Relaxed crystal structures

Li2ZnGeTe4 (I-4), relaxed in r2SCAN+rVV10:
{"group": "I-4", "cell": {"a": 6.341, "c": 11.685}, "sites": [["Li", "2a", 0, 0, 0], ["Li", "2c", 0, 0.5, 0.25], ["Zn", "2b", 0, 0, 0.5], ["Ge", "2d", 0, 0.5, 0.75], ["Te", "8g", 0.2327, 0.2574, 0.6231]]}

Zn2GeSiN4 (Pc), relaxed in r2SCAN+rVV10:
{"group": "Pn", "cell": {"a": 6.321, "b": 5.328, "c": 5.096, "beta": 89.87}, "sites": [["Ge", "2a", 0, 0.8253, 0], ["Si", "2a", 0.2494, 0.3243, 0], ["Zn", "2a", 0.7492, 0.3374, -0.0013], ["Zn", "2a", 0.4982, 0.8296, -0.0002], ["N", "2a", 0.2333, 0.6366, 0.8975], ["N", "2a", 0.765, 0.6887, 0.8417], ["N", "2a", 0.0248, 0.1585, 0.898], ["N", "2a", 0.4746, 0.1889, 0.8636]]}

ZnBeGe2N4 (Pmn21), relaxed in r2SCAN+rVV10:
{"group": "Pmn2_1", "cell": {"a": 6.104, "b": 5.305, "c": 5.001}, "sites": [["Be", "2a", 0, 0.8229, 0], ["Zn", "2a", 0.5, 0.8415, 0.0008], ["Ge", "4b", 0.2491, 0.3331, 0.0018], ["N", "4b", 0.2281, 0.6622, 0.8737], ["N", "2a", 0, 0.1467, 0.9053], ["N", "2a", 0.5, 0.1919, 0.8537]]}

ZnAl2GeN4 (I-4), relaxed in r2SCAN+rVV10:
{"group": "I-4", "cell": {"a": 4.411, "c": 8.865}, "sites": [["Al", "2a", 0, 0, 0], ["Al", "2c", 0, 0.5, 0.25], ["Zn", "2b", 0, 0, 0.5], ["Ge", "2d", 0, 0.5, 0.75], ["N", "8g", 0.262, 0.2664, 0.6312]]}

ZnAl2GeN4 (Pc), relaxed in r2SCAN+rVV10:
{"group": "Pn", "cell": {"a": 6.247, "b": 5.439, "c": 5.09, "beta": 90.06}, "sites": [["Ge", "2a", 0, 0.8352, 0], ["Zn", "2a", 0.2501, 0.3353, -0.0017], ["Al", "2a", 0.7509, 0.3291, -0.002], ["Al", "2a", 0.5009, 0.837, -0.0017], ["N", "2a", 0.248, 0.6895, 0.8686], ["N", "2a", 0.7527, 0.6625, 0.901], ["N", "2a", 0.9869, 0.1541, 0.8689], ["N", "2a", 0.5138, 0.1597, 0.8659]]}

ZnAl2GeN4 (Cmc21), relaxed in r2SCAN+rVV10:
{"group": "Cmc2_1", "cell": {"a": 6.298, "b": 10.774, "c": 5.092}, "sites": [["Ge", "4a", 0, 0.1648, 0], ["Zn", "4a", 0, 0.6656, -0.0015], ["Al", "8b", 0.2469, 0.9162, -0.0024], ["N", "8b", 0.2361, 0.0804, 0.8686], ["N", "4a", 0, 0.3326, 0.8999], ["N", "4a", 0, 0.8409, 0.8658]]}
